Relaxed structures from a DFT study of an adlayer of NH2 on Si-terminated Mo3Si(110)

They can include metastable forms and reference structures, such as a clean host or a free molecule. Learned potentials proposed many of the starting structures, and made any amorphous part.

A slab (H2Mo48NSi24), relaxed in rev-vdW-DF2 with the first 32 atoms held:
75
Lattice="11.9807 0 0 -3.9936 11.2955 0 0 0 22.5" pbc="T T F"
Si 5.99 0 6
Si 9.984 1.412 6
Si 1.997 2.824 6
Si 5.99 4.236 6
Si -1.997 5.648 6
Si 1.997 7.06 6
Si 5.99 8.472 6
Si -1.997 9.884 6
Mo 0.499 0.706 6.865
Mo 3.494 0.706 6.865
Mo -0.499 3.53 6.865
Mo 8.486 3.53 6.865
Mo 4.493 6.354 6.865
Mo 7.488 6.354 6.865
Mo 0.499 9.178 6.865
Mo 3.494 9.178 6.865
Mo 7.987 0.706 7.729
Mo 5.99 2.118 7.729
Mo 3.994 3.53 7.729
Mo 1.997 4.942 7.729
Mo 0 6.354 7.729
Mo -1.997 7.766 7.729
Mo 7.987 9.178 7.729
Mo 5.99 10.589 7.729
Mo 1.498 2.118 8.594
Mo 10.483 2.118 8.594
Mo 6.489 4.942 8.594
Mo 9.485 4.942 8.594
Mo 2.496 7.766 8.594
Mo 5.491 7.766 8.594
Mo -1.498 10.589 8.594
Mo 1.498 10.589 8.594
Si 0.009 0.018 9.447
Si 3.982 1.4 9.441
Si 7.987 2.831 9.443
Si 0 4.223 9.431
Si 4.001 5.657 9.435
Si 7.98 7.045 9.435
Si 0.009 8.485 9.433
Si 3.991 9.877 9.435
Mo 9.424 0.643 10.344
Mo 6.535 0.79 10.313
Mo 5.442 3.44 10.324
Mo 2.553 3.611 10.321
Mo 1.438 6.267 10.32
Mo -1.436 6.445 10.318
Mo -2.555 9.096 10.317
Mo 6.558 9.26 10.31
Mo 10.004 3.55 11.115
Mo 1.996 0.702 11.169
Mo 0.004 2.126 11.18
Mo 7.995 4.945 11.158
Mo 5.99 6.351 11.16
Mo 3.99 7.755 11.153
Mo 1.986 9.169 11.155
Mo 0.001 10.584 11.163
Mo 4.415 10.469 12.029
Mo 4.456 2.039 12.109
Mo 7.568 2.257 12.108
Mo 0.458 4.877 12.111
Mo 3.546 5.009 12.103
Mo 8.443 7.703 12.1
Mo -0.453 7.832 12.104
Mo 7.519 10.64 12.125
Si 6.061 0.074 12.694
Si 9.999 1.352 12.734
Si 2.059 2.887 12.693
Si 5.946 4.175 12.7
Si -1.947 5.705 12.684
Si 1.95 6.992 12.69
Si 6.034 8.529 12.68
Si -2.047 9.821 12.691
N 8.889 2.064 13.995
H 9.145 2.976 14.389
H 8.541 1.439 14.728

A slab (H2Mo48NSi24), relaxed in rev-vdW-DF2 with the first 32 atoms held:
75
Lattice="11.9807 0 0 -3.9936 11.2955 0 0 0 22.5" pbc="T T F"
Si 5.99 0 6
Si 9.984 1.412 6
Si 1.997 2.824 6
Si 5.99 4.236 6
Si -1.997 5.648 6
Si 1.997 7.06 6
Si 5.99 8.472 6
Si -1.997 9.884 6
Mo 0.499 0.706 6.865
Mo 3.494 0.706 6.865
Mo -0.499 3.53 6.865
Mo 8.486 3.53 6.865
Mo 4.493 6.354 6.865
Mo 7.488 6.354 6.865
Mo 0.499 9.178 6.865
Mo 3.494 9.178 6.865
Mo 7.987 0.706 7.729
Mo 5.99 2.118 7.729
Mo 3.994 3.53 7.729
Mo 1.997 4.942 7.729
Mo 0 6.354 7.729
Mo -1.997 7.766 7.729
Mo 7.987 9.178 7.729
Mo 5.99 10.589 7.729
Mo 1.498 2.118 8.594
Mo 10.483 2.118 8.594
Mo 6.489 4.942 8.594
Mo 9.485 4.942 8.594
Mo 2.496 7.766 8.594
Mo 5.491 7.766 8.594
Mo -1.498 10.589 8.594
Mo 1.498 10.589 8.594
Si 0.004 0.021 9.426
Si 3.985 1.405 9.433
Si 8.005 2.835 9.427
Si -0.01 4.222 9.444
Si 4.001 5.668 9.441
Si 7.983 7.05 9.432
Si 0.017 8.485 9.442
Si 3.987 9.873 9.42
Mo 6.545 0.779 10.306
Mo 5.424 3.453 10.313
Mo 2.549 3.619 10.319
Mo 1.44 6.273 10.325
Mo -1.431 6.434 10.319
Mo -2.546 9.089 10.314
Mo 6.54 9.254 10.306
Mo 9.413 0.603 10.362
Mo 2.011 0.716 11.155
Mo 0.001 2.118 11.178
Mo 9.983 3.531 11.177
Mo 7.992 4.959 11.155
Mo 5.995 6.363 11.152
Mo 4.007 7.79 11.173
Mo 2.016 9.198 11.174
Mo 0.007 10.598 11.153
Mo 7.507 2.236 12.025
Mo 7.593 10.647 12.025
Mo 4.448 2.069 12.109
Mo 0.457 4.883 12.115
Mo 3.539 5.019 12.104
Mo 8.454 7.708 12.108
Mo -0.442 7.833 12.104
Mo 4.425 10.493 12.212
Si 6.018 0.094 12.69
Si 9.944 1.356 12.707
Si 2.052 2.901 12.693
Si 5.936 4.2 12.681
Si -1.942 5.726 12.694
Si 1.957 7.004 12.691
Si 6.068 8.529 12.689
Si -2.012 9.82 12.682
N 9.182 0.283 14.049
H 8.467 0.722 14.639
H 5.841 11.05 14.639

A slab (H8Mo48N4Si24), relaxed in rev-vdW-DF2 with the first 32 atoms held:
84
Lattice="11.9807 0 0 -3.9936 11.2955 0 0 0 22.5" pbc="T T F"
Si 5.99 0 6
Si 9.984 1.412 6
Si 1.997 2.824 6
Si 5.99 4.236 6
Si -1.997 5.648 6
Si 1.997 7.06 6
Si 5.99 8.472 6
Si -1.997 9.884 6
Mo 0.499 0.706 6.865
Mo 3.494 0.706 6.865
Mo -0.499 3.53 6.865
Mo 8.486 3.53 6.865
Mo 4.493 6.354 6.865
Mo 7.488 6.354 6.865
Mo 0.499 9.178 6.865
Mo 3.494 9.178 6.865
Mo 7.987 0.706 7.729
Mo 5.99 2.118 7.729
Mo 3.994 3.53 7.729
Mo 1.997 4.942 7.729
Mo 0 6.354 7.729
Mo -1.997 7.766 7.729
Mo 7.987 9.178 7.729
Mo 5.99 10.589 7.729
Mo 1.498 2.118 8.594
Mo 10.483 2.118 8.594
Mo 6.489 4.942 8.594
Mo 9.485 4.942 8.594
Mo 2.496 7.766 8.594
Mo 5.491 7.766 8.594
Mo -1.498 10.589 8.594
Mo 1.498 10.589 8.594
Si 11.977 0.006 9.447
Si 4.001 1.405 9.429
Si 7.983 2.83 9.446
Si 0.007 4.229 9.43
Si 3.989 5.654 9.447
Si 7.994 7.053 9.429
Si -0.005 8.478 9.446
Si 4.001 9.877 9.43
Mo 9.434 0.638 10.348
Mo 6.543 0.786 10.313
Mo 5.439 3.462 10.348
Mo 2.55 3.61 10.313
Mo 1.446 6.286 10.348
Mo -1.444 6.434 10.313
Mo -2.548 9.11 10.348
Mo 6.544 9.258 10.313
Mo 2.009 0.708 11.111
Mo 9.996 3.531 11.111
Mo 6.003 6.355 11.111
Mo 2.009 9.179 11.111
Mo 0.01 2.112 11.166
Mo 7.997 4.936 11.165
Mo 4.004 7.76 11.166
Mo 0.01 10.583 11.165
Mo 4.434 1.982 12.04
Mo 0.44 4.807 12.04
Mo 8.427 7.63 12.04
Mo 4.434 10.454 12.04
Mo 7.56 2.254 12.124
Mo 3.566 5.08 12.125
Mo -0.427 7.902 12.124
Mo 7.56 10.727 12.125
Si 6.084 0.059 12.696
Si 9.989 1.359 12.744
Si 2.091 2.884 12.696
Si 5.997 4.182 12.743
Si -1.903 5.707 12.696
Si 2.002 7.007 12.744
Si 6.085 8.532 12.696
Si -1.991 9.83 12.742
N 8.881 2.06 14.018
N 4.892 4.889 14.015
N 0.894 7.707 14.018
N -3.095 10.537 14.015
H 1.149 0.157 14.401
H 9.129 2.976 14.407
H 5.143 5.805 14.401
H 1.142 8.623 14.407
H 8.532 1.432 14.746
H 4.547 4.263 14.748
H 0.545 7.079 14.746
H -3.44 9.911 14.748

A slab (H8Mo48N4Si24), relaxed in rev-vdW-DF2 with the first 32 atoms held:
84
Lattice="11.9807 0 0 -3.9936 11.2955 0 0 0 22.5" pbc="T T F"
Si 5.99 0 6
Si 9.984 1.412 6
Si 1.997 2.824 6
Si 5.99 4.236 6
Si -1.997 5.648 6
Si 1.997 7.06 6
Si 5.99 8.472 6
Si -1.997 9.884 6
Mo 0.499 0.706 6.865
Mo 3.494 0.706 6.865
Mo -0.499 3.53 6.865
Mo 8.486 3.53 6.865
Mo 4.493 6.354 6.865
Mo 7.488 6.354 6.865
Mo 0.499 9.178 6.865
Mo 3.494 9.178 6.865
Mo 7.987 0.706 7.729
Mo 5.99 2.118 7.729
Mo 3.994 3.53 7.729
Mo 1.997 4.942 7.729
Mo 0 6.354 7.729
Mo -1.997 7.766 7.729
Mo 7.987 9.178 7.729
Mo 5.99 10.589 7.729
Mo 1.498 2.118 8.594
Mo 10.483 2.118 8.594
Mo 6.489 4.942 8.594
Mo 9.485 4.942 8.594
Mo 2.496 7.766 8.594
Mo 5.491 7.766 8.594
Mo -1.498 10.589 8.594
Mo 1.498 10.589 8.594
Si 3.991 1.406 9.426
Si 8.003 2.833 9.446
Si -0.013 4.237 9.443
Si 3.995 5.654 9.445
Si 7.989 7.055 9.444
Si -0.013 8.462 9.438
Si 4.003 9.881 9.425
Si -3.99 11.292 9.442
Mo 9.447 0.629 10.346
Mo 6.554 0.803 10.305
Mo 5.429 3.466 10.337
Mo 2.554 3.608 10.306
Mo 1.448 6.282 10.337
Mo -2.553 9.101 10.329
Mo 6.56 9.243 10.321
Mo -1.473 6.425 10.353
Mo 1.991 0.703 11.149
Mo 0.01 2.127 11.112
Mo 7.971 4.913 11.149
Mo 6 6.359 11.119
Mo 2.016 9.194 11.093
Mo 0.006 10.591 11.138
Mo 9.97 3.512 11.204
Mo 3.998 7.762 11.163
Mo 4.423 2.006 12.027
Mo 4.413 10.476 12.035
Mo 0.446 4.828 12.057
Mo 3.556 5.068 12.123
Mo 8.369 7.636 12.123
Mo -0.381 7.941 12.062
Mo 7.611 10.709 12.109
Mo 7.51 2.151 12.153
Si 6.032 0.048 12.671
Si 9.914 1.376 12.746
Si 2.057 2.895 12.69
Si 5.999 4.172 12.733
Si -1.889 5.669 12.743
Si 1.998 6.993 12.741
Si 6.045 8.555 12.711
Si -2.042 9.793 12.714
N 10.985 0.593 14.002
N 4.896 4.884 14.009
N 9.041 6.497 14.003
N 0.925 7.781 13.991
H 1.202 8.703 14.345
H -0.221 1.15 14.379
H 5.126 5.81 14.385
H 8.294 5.932 14.419
H 10.53 0.05 14.74
H 4.549 4.262 14.744
H -2.474 7.063 14.717
H 0.582 7.185 14.748

A slab (H8Mo48N4Si24), relaxed in rev-vdW-DF2 with the first 32 atoms held:
84
Lattice="11.9807 0 0 -3.9936 11.2955 0 0 0 22.5" pbc="T T F"
Si 5.99 0 6
Si 9.984 1.412 6
Si 1.997 2.824 6
Si 5.99 4.236 6
Si -1.997 5.648 6
Si 1.997 7.06 6
Si 5.99 8.472 6
Si -1.997 9.884 6
Mo 0.499 0.706 6.865
Mo 3.494 0.706 6.865
Mo -0.499 3.53 6.865
Mo 8.486 3.53 6.865
Mo 4.493 6.354 6.865
Mo 7.488 6.354 6.865
Mo 0.499 9.178 6.865
Mo 3.494 9.178 6.865
Mo 7.987 0.706 7.729
Mo 5.99 2.118 7.729
Mo 3.994 3.53 7.729
Mo 1.997 4.942 7.729
Mo 0 6.354 7.729
Mo -1.997 7.766 7.729
Mo 7.987 9.178 7.729
Mo 5.99 10.589 7.729
Mo 1.498 2.118 8.594
Mo 10.483 2.118 8.594
Mo 6.489 4.942 8.594
Mo 9.485 4.942 8.594
Mo 2.496 7.766 8.594
Mo 5.491 7.766 8.594
Mo -1.498 10.589 8.594
Mo 1.498 10.589 8.594
Si 11.971 0.007 9.435
Si 3.995 1.403 9.44
Si 7.985 2.833 9.44
Si 0.011 4.229 9.436
Si 3.984 5.655 9.435
Si 7.989 7.051 9.44
Si -0.002 8.481 9.44
Si 4.003 9.877 9.435
Mo 9.416 0.648 10.339
Mo 6.527 0.8 10.321
Mo 5.453 3.436 10.32
Mo 2.565 3.588 10.339
Mo 1.429 6.296 10.339
Mo -1.46 6.448 10.32
Mo -2.533 9.084 10.321
Mo 6.558 9.236 10.339
Mo 1.985 0.688 11.108
Mo 9.996 3.548 11.108
Mo 5.978 6.337 11.109
Mo 2.01 9.195 11.108
Mo 0 2.118 11.181
Mo 7.987 4.941 11.157
Mo 3.994 7.766 11.181
Mo 0 10.59 11.157
Mo 3.558 5.055 12.05
Mo 4.425 1.964 12.11
Mo 7.557 2.272 12.11
Mo 0.435 4.831 12.05
Mo 8.415 7.611 12.11
Mo -0.428 7.921 12.11
Mo 4.429 10.478 12.05
Mo 7.553 10.701 12.05
Si 6.071 0.063 12.71
Si 9.972 1.351 12.729
Si 2.009 2.885 12.729
Si 5.909 4.172 12.71
Si -1.916 5.712 12.71
Si 1.983 7 12.729
Si 6.004 8.532 12.73
Si -2.077 9.819 12.71
N 8.885 2.085 14
N 3.095 2.151 14
N 0.899 7.734 14.001
N 7.09 7.8 14.001
H 2.832 1.235 14.379
H 9.149 3 14.378
H 6.827 6.885 14.381
H 1.161 8.651 14.379
H 8.533 1.468 14.736
H 3.447 2.769 14.736
H 0.545 7.117 14.736
H 7.443 8.419 14.736

A slab (H8Mo48N4Si24), relaxed in rev-vdW-DF2 with the first 32 atoms held:
84
Lattice="11.9807 0 0 -3.9936 11.2955 0 0 0 22.5" pbc="T T F"
Si 5.99 0 6
Si 9.984 1.412 6
Si 1.997 2.824 6
Si 5.99 4.236 6
Si -1.997 5.648 6
Si 1.997 7.06 6
Si 5.99 8.472 6
Si -1.997 9.884 6
Mo 0.499 0.706 6.865
Mo 3.494 0.706 6.865
Mo -0.499 3.53 6.865
Mo 8.486 3.53 6.865
Mo 4.493 6.354 6.865
Mo 7.488 6.354 6.865
Mo 0.499 9.178 6.865
Mo 3.494 9.178 6.865
Mo 7.987 0.706 7.729
Mo 5.99 2.118 7.729
Mo 3.994 3.53 7.729
Mo 1.997 4.942 7.729
Mo 0 6.354 7.729
Mo -1.997 7.766 7.729
Mo 7.987 9.178 7.729
Mo 5.99 10.589 7.729
Mo 1.498 2.118 8.594
Mo 10.483 2.118 8.594
Mo 6.489 4.942 8.594
Mo 9.485 4.942 8.594
Mo 2.496 7.766 8.594
Mo 5.491 7.766 8.594
Mo -1.498 10.589 8.594
Mo 1.498 10.589 8.594
Si -0.001 0.001 9.439
Si 4.001 1.405 9.422
Si 7.998 2.829 9.432
Si -0.008 4.229 9.445
Si 3.995 5.656 9.445
Si 7.994 7.064 9.437
Si -0.012 8.471 9.447
Si 4.002 9.872 9.428
Mo 9.44 0.618 10.328
Mo 6.561 0.792 10.316
Mo 5.425 3.462 10.338
Mo 2.549 3.612 10.304
Mo 1.451 6.285 10.334
Mo -1.465 6.426 10.343
Mo 6.551 9.247 10.326
Mo -2.55 9.111 10.356
Mo 2.01 0.712 11.109
Mo 7.97 4.907 11.129
Mo 5.996 6.353 11.113
Mo 2.027 9.2 11.106
Mo 0.006 2.109 11.155
Mo 9.967 3.509 11.178
Mo 4.005 7.77 11.17
Mo 0.015 10.599 11.158
Mo 4.426 1.997 12.033
Mo 0.453 4.826 12.049
Mo 7.526 2.173 12.128
Mo 3.55 5.066 12.12
Mo 8.367 7.585 12.076
Mo -0.385 7.932 12.076
Mo 4.462 10.507 12.105
Mo 7.581 10.737 12.113
Si 6.058 0.051 12.687
Si 9.937 1.338 12.709
Si 2.069 2.887 12.691
Si 5.998 4.175 12.724
Si -1.88 5.657 12.732
Si 1.999 7.003 12.74
Si 6.069 8.539 12.71
Si -1.975 9.801 12.737
N 4.893 4.876 14.004
N 9.022 6.457 13.987
N 0.928 7.762 14.006
N -3.107 10.52 13.993
H 1.148 0.134 14.388
H 5.121 5.8 14.386
H 8.28 5.875 14.39
H 1.199 8.683 14.367
H 4.549 4.247 14.734
H 9.487 7.002 14.717
H -3.485 9.904 14.718
H 0.593 7.156 14.759

A slab (H12Mo48N6Si24), relaxed in rev-vdW-DF2 with the first 32 atoms held:
90
Lattice="11.9807 0 0 -3.9936 11.2955 0 0 0 22.5" pbc="T T F"
Si 5.99 0 6
Si 9.984 1.412 6
Si 1.997 2.824 6
Si 5.99 4.236 6
Si -1.997 5.648 6
Si 1.997 7.06 6
Si 5.99 8.472 6
Si -1.997 9.884 6
Mo 0.499 0.706 6.865
Mo 3.494 0.706 6.865
Mo -0.499 3.53 6.865
Mo 8.486 3.53 6.865
Mo 4.493 6.354 6.865
Mo 7.488 6.354 6.865
Mo 0.499 9.178 6.865
Mo 3.494 9.178 6.865
Mo 7.987 0.706 7.729
Mo 5.99 2.118 7.729
Mo 3.994 3.53 7.729
Mo 1.997 4.942 7.729
Mo 0 6.354 7.729
Mo -1.997 7.766 7.729
Mo 7.987 9.178 7.729
Mo 5.99 10.589 7.729
Mo 1.498 2.118 8.594
Mo 10.483 2.118 8.594
Mo 6.489 4.942 8.594
Mo 9.485 4.942 8.594
Mo 2.496 7.766 8.594
Mo 5.491 7.766 8.594
Mo -1.498 10.589 8.594
Mo 1.498 10.589 8.594
Si 4.007 1.406 9.42
Si 7.988 2.821 9.441
Si 0.002 4.23 9.434
Si 3.996 5.645 9.435
Si 7.99 7.063 9.442
Si -0.008 8.468 9.438
Si 4.009 9.887 9.429
Si 7.977 11.293 9.443
Mo 6.561 0.774 10.321
Mo 5.438 3.458 10.347
Mo 2.555 3.61 10.312
Mo 1.446 6.277 10.334
Mo -1.461 6.429 10.336
Mo -2.542 9.107 10.34
Mo 6.538 9.243 10.345
Mo 9.438 0.642 10.351
Mo 2.021 0.718 11.099
Mo 9.995 3.529 11.136
Mo 7.982 4.917 11.13
Mo 5.992 6.343 11.133
Mo 3.986 7.734 11.125
Mo 2.013 9.181 11.099
Mo 0.017 2.126 11.163
Mo 0.015 10.591 11.153
Mo 4.432 1.975 12.035
Mo 7.568 2.257 12.13
Mo 0.45 4.82 12.055
Mo 3.559 5.066 12.122
Mo 8.376 7.609 12.081
Mo -0.389 7.926 12.07
Mo 4.38 10.415 12.062
Mo 7.612 10.761 12.081
Si 6.071 0.063 12.704
Si 9.999 1.321 12.74
Si 2.088 2.885 12.7
Si 6 4.171 12.742
Si -1.89 5.661 12.727
Si 1.998 7.003 12.732
Si 6.084 8.482 12.735
Si -1.988 9.798 12.732
N 8.871 2.009 14.02
N 4.875 4.843 14.027
N 9.028 6.461 13.998
N 0.919 7.753 14.006
N 5.014 9.3 13.994
N -3.072 10.564 13.997
H 1.206 0.185 14.362
H 9.143 2.905 14.437
H 5.103 5.755 14.436
H 8.261 5.903 14.388
H 1.157 8.686 14.362
H 4.241 8.752 14.388
H 8.496 1.376 14.73
H 4.52 4.196 14.737
H 9.491 7.004 14.731
H 5.475 9.852 14.721
H -3.431 9.969 14.747
H 0.578 7.145 14.755

A slab (H12Mo48N6Si24), relaxed in rev-vdW-DF2 with the first 32 atoms held:
90
Lattice="11.9807 0 0 -3.9936 11.2955 0 0 0 22.5" pbc="T T F"
Si 5.99 0 6
Si 9.984 1.412 6
Si 1.997 2.824 6
Si 5.99 4.236 6
Si -1.997 5.648 6
Si 1.997 7.06 6
Si 5.99 8.472 6
Si -1.997 9.884 6
Mo 0.499 0.706 6.865
Mo 3.494 0.706 6.865
Mo -0.499 3.53 6.865
Mo 8.486 3.53 6.865
Mo 4.493 6.354 6.865
Mo 7.488 6.354 6.865
Mo 0.499 9.178 6.865
Mo 3.494 9.178 6.865
Mo 7.987 0.706 7.729
Mo 5.99 2.118 7.729
Mo 3.994 3.53 7.729
Mo 1.997 4.942 7.729
Mo 0 6.354 7.729
Mo -1.997 7.766 7.729
Mo 7.987 9.178 7.729
Mo 5.99 10.589 7.729
Mo 1.498 2.118 8.594
Mo 10.483 2.118 8.594
Mo 6.489 4.942 8.594
Mo 9.485 4.942 8.594
Mo 2.496 7.766 8.594
Mo 5.491 7.766 8.594
Mo -1.498 10.589 8.594
Mo 1.498 10.589 8.594
Si 11.971 0.002 9.431
Si 4.007 1.409 9.439
Si 7.987 2.828 9.447
Si 0 4.226 9.442
Si 3.994 5.64 9.444
Si 7.988 7.056 9.438
Si -0.005 8.467 9.428
Si 4.006 9.893 9.431
Mo 9.426 0.651 10.344
Mo 6.545 0.787 10.324
Mo 2.559 3.581 10.338
Mo 1.445 6.278 10.328
Mo -1.468 6.435 10.343
Mo -2.534 9.083 10.318
Mo 6.539 9.245 10.336
Mo 5.445 3.46 10.35
Mo 1.985 0.675 11.098
Mo 9.995 3.533 11.141
Mo 7.995 4.939 11.139
Mo 6.005 6.369 11.134
Mo 3.985 7.746 11.12
Mo 2.017 9.185 11.094
Mo 0.009 10.587 11.142
Mo 0.005 2.11 11.184
Mo 4.422 1.938 12.084
Mo 7.577 2.267 12.13
Mo 0.443 4.83 12.057
Mo 3.549 5.073 12.103
Mo 8.387 7.662 12.129
Mo -0.375 7.936 12.051
Mo 4.379 10.425 12.059
Mo 7.583 10.67 12.054
Si 6.066 0.064 12.713
Si 9.993 1.292 12.738
Si 1.998 2.891 12.718
Si 6.024 4.175 12.723
Si -1.891 5.661 12.731
Si 1.994 7.002 12.733
Si 6.052 8.485 12.743
Si -2.041 9.807 12.7
N 8.886 2.005 14.018
N 3.071 2.097 13.971
N 4.891 4.868 13.992
N 9.062 6.509 14.007
N 0.907 7.768 13.996
N 4.981 9.268 14.009
H 2.791 1.154 14.265
H 5.121 5.807 14.334
H 9.177 2.895 14.434
H 8.297 5.968 14.424
H 1.151 8.699 14.352
H 4.194 8.728 14.384
H 8.508 1.376 14.732
H -2.442 7.072 14.715
H 0.555 7.162 14.743
H 5.448 9.802 14.748
H 3.345 2.645 14.791
H 4.62 4.271 14.778

A slab (H12Mo48N6Si24), relaxed in rev-vdW-DF2 with the first 32 atoms held:
90
Lattice="11.9807 0 0 -3.9936 11.2955 0 0 0 22.5" pbc="T T F"
Si 5.99 0 6
Si 9.984 1.412 6
Si 1.997 2.824 6
Si 5.99 4.236 6
Si -1.997 5.648 6
Si 1.997 7.06 6
Si 5.99 8.472 6
Si -1.997 9.884 6
Mo 0.499 0.706 6.865
Mo 3.494 0.706 6.865
Mo -0.499 3.53 6.865
Mo 8.486 3.53 6.865
Mo 4.493 6.354 6.865
Mo 7.488 6.354 6.865
Mo 0.499 9.178 6.865
Mo 3.494 9.178 6.865
Mo 7.987 0.706 7.729
Mo 5.99 2.118 7.729
Mo 3.994 3.53 7.729
Mo 1.997 4.942 7.729
Mo 0 6.354 7.729
Mo -1.997 7.766 7.729
Mo 7.987 9.178 7.729
Mo 5.99 10.589 7.729
Mo 1.498 2.118 8.594
Mo 10.483 2.118 8.594
Mo 6.489 4.942 8.594
Mo 9.485 4.942 8.594
Mo 2.496 7.766 8.594
Mo 5.491 7.766 8.594
Mo -1.498 10.589 8.594
Mo 1.498 10.589 8.594
Si -0.001 0.002 9.445
Si 4.003 1.414 9.429
Si 7.979 2.815 9.436
Si 0.006 4.231 9.433
Si 3.992 5.649 9.445
Si 7.996 7.062 9.429
Si -0.008 8.463 9.436
Si 4 9.878 9.433
Mo 9.439 0.634 10.335
Mo 6.529 0.789 10.341
Mo 5.436 3.462 10.349
Mo 2.563 3.591 10.318
Mo 1.452 6.282 10.335
Mo -1.458 6.437 10.341
Mo -2.551 9.11 10.349
Mo 6.557 9.239 10.318
Mo 2.005 0.699 11.115
Mo 10 3.536 11.12
Mo 7.988 4.924 11.118
Mo 5.999 6.347 11.115
Mo 2.013 9.184 11.12
Mo 0.001 10.572 11.118
Mo 0.008 2.112 11.168
Mo 4.001 7.76 11.168
Mo 0.453 4.818 12.047
Mo 4.447 10.466 12.047
Mo 4.375 1.942 12.068
Mo 7.606 2.288 12.083
Mo 3.564 5.071 12.123
Mo 8.368 7.59 12.068
Mo -0.381 7.935 12.083
Mo 7.558 10.718 12.123
Si 6.107 0.006 12.723
Si 9.985 1.338 12.74
Si 2.071 2.885 12.707
Si 6.004 4.16 12.733
Si -1.881 5.654 12.723
Si 1.998 6.986 12.74
Si 6.065 8.533 12.707
Si -1.983 9.808 12.733
N 5.03 0.816 13.984
N 8.917 2.076 14.024
N 4.872 4.866 14.004
N 9.024 6.463 13.984
N 0.929 7.724 14.024
N -3.115 10.514 14.004
H 1.114 0.14 14.386
H 4.264 0.255 14.374
H 9.204 2.982 14.409
H 5.107 5.788 14.386
H 8.258 5.903 14.374
H 1.216 8.63 14.409
H 5.49 1.362 14.716
H 4.5 4.249 14.731
H 9.484 7.01 14.716
H -3.487 9.897 14.731
H 8.58 1.452 14.762
H 0.593 7.1 14.762

A slab (H12Mo48N6Si24), relaxed in rev-vdW-DF2 with the first 32 atoms held:
90
Lattice="11.9807 0 0 -3.9936 11.2955 0 0 0 22.5" pbc="T T F"
Si 5.99 0 6
Si 9.984 1.412 6
Si 1.997 2.824 6
Si 5.99 4.236 6
Si -1.997 5.648 6
Si 1.997 7.06 6
Si 5.99 8.472 6
Si -1.997 9.884 6
Mo 0.499 0.706 6.865
Mo 3.494 0.706 6.865
Mo -0.499 3.53 6.865
Mo 8.486 3.53 6.865
Mo 4.493 6.354 6.865
Mo 7.488 6.354 6.865
Mo 0.499 9.178 6.865
Mo 3.494 9.178 6.865
Mo 7.987 0.706 7.729
Mo 5.99 2.118 7.729
Mo 3.994 3.53 7.729
Mo 1.997 4.942 7.729
Mo 0 6.354 7.729
Mo -1.997 7.766 7.729
Mo 7.987 9.178 7.729
Mo 5.99 10.589 7.729
Mo 1.498 2.118 8.594
Mo 10.483 2.118 8.594
Mo 6.489 4.942 8.594
Mo 9.485 4.942 8.594
Mo 2.496 7.766 8.594
Mo 5.491 7.766 8.594
Mo -1.498 10.589 8.594
Mo 1.498 10.589 8.594
Si 11.975 0.001 9.442
Si 4.007 1.419 9.428
Si 7.983 2.816 9.44
Si 0.003 4.226 9.432
Si 3.999 5.639 9.429
Si 7.991 7.067 9.436
Si 0.007 8.47 9.425
Si 3.994 9.891 9.445
Mo 9.445 0.644 10.341
Mo 6.54 0.771 10.345
Mo 2.559 3.599 10.327
Mo 1.453 6.257 10.32
Mo -1.449 6.437 10.327
Mo -2.563 9.115 10.331
Mo 6.537 9.247 10.338
Mo 5.439 3.46 10.356
Mo 2.012 0.717 11.102
Mo 10.016 3.554 11.131
Mo 7.993 4.934 11.119
Mo 6 6.349 11.13
Mo 3.989 7.736 11.11
Mo -0.006 10.569 11.118
Mo 0.019 2.141 11.169
Mo 1.99 9.161 11.162
Mo -0.412 7.859 12.041
Mo 4.364 1.929 12.071
Mo 7.61 2.284 12.082
Mo 0.474 4.877 12.128
Mo 3.585 5.08 12.106
Mo 8.378 7.618 12.076
Mo 4.386 10.428 12.073
Mo 7.601 10.756 12.077
Si 6.098 0.021 12.735
Si 9.997 1.322 12.738
Si 2.07 2.898 12.715
Si 6.019 4.15 12.734
Si -1.919 5.667 12.722
Si 1.964 6.989 12.702
Si 6.071 8.486 12.73
Si -1.981 9.796 12.72
N 5.015 0.814 13.995
N 8.899 2.06 14.01
N 4.86 4.827 14.002
N 9.021 6.437 14.014
N 4.993 9.27 13.994
N -3.079 10.552 13.987
H 1.176 0.179 14.352
H 4.268 0.234 14.393
H 9.188 2.961 14.404
H 5.098 5.731 14.422
H 8.241 5.89 14.395
H 4.202 8.724 14.353
H 5.471 1.367 14.724
H 8.538 1.443 14.742
H 4.469 4.19 14.702
H 9.499 6.962 14.749
H 5.436 9.809 14.741
H -3.433 9.95 14.733
